Relaxed point defects in RhV5Ni2 (P-4m2)

Each is one defect in a periodic cell, named by the atoms that it adds and removes. Nearby atoms may have rearranged, and its site needn't be the most stable one. Unless it was free, the lattice is the bulk crystal's, which may come from another functional.

One V vacancy (Ni16Rh8V39, net moment 20.1 μB), relaxed in r2SCAN:
63
Lattice="0 0 9.4396 0 -9.223 -4.7198 9.223 0 4.7198" pbc="T T T"
Ni 0 -6.885 -1.26
V 2.261 -8.063 -1.162
V 2.307 -5.789 -1.142
Rh 0 -4.595 0.004
Rh 4.612 -4.612 0
Rh 0 0 0.11
V 3.431 -6.919 1.14
V 5.789 -6.916 1.142
V 3.434 -2.307 1.142
V 8.063 -6.962 1.162
V 1.168 -6.916 1.154
V 1.16 -2.261 1.162
Ni 2.301 -4.601 1.261
Ni 6.922 -4.622 1.261
Ni 2.338 0 1.26
V 0 -4.631 2.361
V 4.612 -4.612 2.36
Ni 0 -6.927 3.473
Ni 4.622 -6.922 3.459
Ni 0 -2.338 3.46
Ni 4.601 -2.301 3.459
V 2.307 -8.055 3.566
V 6.962 -8.063 3.557
V 2.304 -5.792 3.58
V 6.916 -5.789 3.578
V 2.307 -3.434 3.578
V 6.919 -3.431 3.58
V 2.261 -1.16 3.557
V 6.916 -1.168 3.566
Rh 0 0 4.61
Rh 0 -4.629 4.724
Rh 4.612 -4.612 4.72
Rh 4.595 0 4.715
V 1.16 -6.962 5.882
V 3.434 -6.916 5.862
V 5.792 -6.919 5.859
V 8.055 -6.916 5.874
V 1.168 -2.307 5.874
V 3.431 -2.304 5.859
V 5.789 -2.307 5.862
V 8.063 -2.261 5.882
Ni 2.301 -4.622 5.981
Ni 6.922 -4.601 5.981
Ni 2.296 0 5.966
Ni 6.885 0 5.979
V 0 -4.592 7.081
V 4.612 -4.612 7.08
V 0 0 7.08
V 4.592 0 7.078
Ni 4.601 -6.922 8.178
Ni 0 -2.296 8.193
Ni 4.622 -2.301 8.178
V 6.916 -8.055 8.286
V 6.919 -5.792 8.3
V 2.304 -3.431 8.3
V 6.916 -3.434 8.298
V 2.307 -1.168 8.286
V 6.962 -1.16 8.277
Rh 4.629 0 9.435
V 5.792 -2.304 10.579
V 8.055 -2.307 10.593
Ni 6.927 0 10.686
V 4.631 0 11.798

One Ni vacancy (Ni15Rh8V40, net moment 24.1 μB), relaxed in r2SCAN:
63
Lattice="0 0 9.4396 0 -9.223 -4.7198 9.223 0 4.7198" pbc="T T T"
Ni 2.297 -9.219 -3.462
V 0 -9.211 -2.345
V 0 -4.623 -2.345
V 2.286 -8.045 -1.134
V 2.286 -5.79 -1.134
Rh 0 -9.185 -0.024
Rh 4.61 -9.219 0.004
Rh 0 -4.649 -0.024
Rh 4.61 -4.615 0.004
V 5.796 -6.917 1.15
V 8.064 -6.917 1.108
V 1.17 -2.301 1.148
V 3.437 -2.303 1.148
V 1.177 -6.917 1.164
V 3.439 -6.917 1.154
Ni 6.926 -9.219 1.257
Ni 2.303 -4.606 1.256
Ni 6.926 -4.616 1.257
V 0 -9.221 2.355
V 0 -4.613 2.355
V 4.617 -4.612 2.364
V 4.606 0.001 2.364
Ni 0 -6.917 3.46
Ni 4.63 -6.917 3.465
Ni 0 -2.305 3.466
Ni 4.612 -2.306 3.468
V 2.314 -8.051 3.569
V 6.937 -8.045 3.586
V 2.314 -5.784 3.569
V 6.937 -5.79 3.586
V 2.308 -3.435 3.575
V 6.915 -3.447 3.581
V 2.308 -1.165 3.581
V 6.915 -1.176 3.575
Rh 4.613 -9.219 4.724
Rh 0 -4.607 4.715
Rh 4.613 -4.615 4.724
V 1.159 -6.917 5.828
V 3.427 -6.917 5.87
V 5.784 -6.917 5.874
V 8.046 -6.917 5.884
V 1.17 -2.31 5.868
V 3.437 -2.309 5.868
V 5.786 -2.303 5.868
V 8.053 -2.301 5.868
Ni 2.297 -4.616 5.977
Ni 6.92 -4.606 5.976
Ni 2.303 -0.006 5.976
V 4.606 -4.612 7.084
V 4.617 0.001 7.084
Ni 4.593 -6.917 8.184
Ni 0 -2.307 8.185
Ni 4.612 -2.306 8.188
V 6.909 -8.051 8.289
V 6.909 -5.784 8.289
V 2.308 -3.447 8.301
V 6.915 -3.435 8.294
V 2.308 -1.176 8.294
V 6.915 -1.165 8.301
Rh 0 -0.004 9.435
V 5.786 -2.309 10.588
V 8.053 -2.31 10.588
Ni 6.92 -0.006 10.696

One Rh vacancy (Ni16Rh7V40, net moment 23.8 μB), relaxed in r2SCAN:
63
Lattice="0 0 9.4396 0 -9.223 -4.7198 9.223 0 4.7198" pbc="T T T"
Ni 0 -6.932 -1.276
V 2.271 -8.069 -1.158
V 2.301 -5.792 -1.141
Rh 0 -4.646 -0.004
Rh 4.612 -4.612 0
V 3.431 -6.922 1.141
V 8.044 -6.89 1.144
V 1.179 -2.333 1.144
V 1.154 -6.953 1.158
V 5.788 -6.917 1.153
V 3.435 -2.306 1.153
Ni 2.3 0 1.201
Ni 2.301 -4.617 1.256
Ni 6.922 -4.606 1.256
V 0 0 2.119
V 0 -4.623 2.361
V 4.612 -4.612 2.36
V 4.6 0 2.359
Ni 0 -2.291 3.444
Ni 0 -6.923 3.519
Ni 4.617 -6.922 3.464
Ni 4.606 -2.301 3.464
V 6.953 -8.069 3.562
V 2.333 -8.044 3.575
V 2.306 -5.788 3.567
V 6.922 -5.792 3.578
V 2.301 -3.431 3.578
V 6.917 -3.435 3.567
V 2.271 -1.154 3.562
V 6.89 -1.179 3.575
Rh 0 -4.577 4.716
Rh 4.612 -4.612 4.72
Rh 0 0 4.72
Rh 4.577 0 4.724
V 8.069 -6.953 5.877
V 1.179 -6.89 5.864
V 3.435 -6.917 5.873
V 5.792 -6.922 5.861
V 1.154 -2.271 5.877
V 3.431 -2.301 5.861
V 5.788 -2.306 5.873
V 8.044 -2.333 5.864
Ni 6.923 0 5.92
Ni 2.301 -4.606 5.976
Ni 6.922 -4.617 5.976
Ni 2.291 0 5.996
V 0 -4.6 7.081
V 4.612 -4.612 7.08
V 4.623 0 7.079
V 0 0 7.321
Ni 4.606 -6.922 8.183
Ni 0 -2.3 8.239
Ni 4.617 -2.301 8.183
V 6.89 -8.044 8.295
V 6.917 -5.788 8.286
V 2.306 -3.435 8.286
V 6.922 -3.431 8.298
V 2.333 -1.179 8.295
V 6.953 -1.154 8.282
Rh 4.646 0 9.444
V 5.792 -2.301 10.581
V 8.069 -2.271 10.597
Ni 6.932 0 10.716
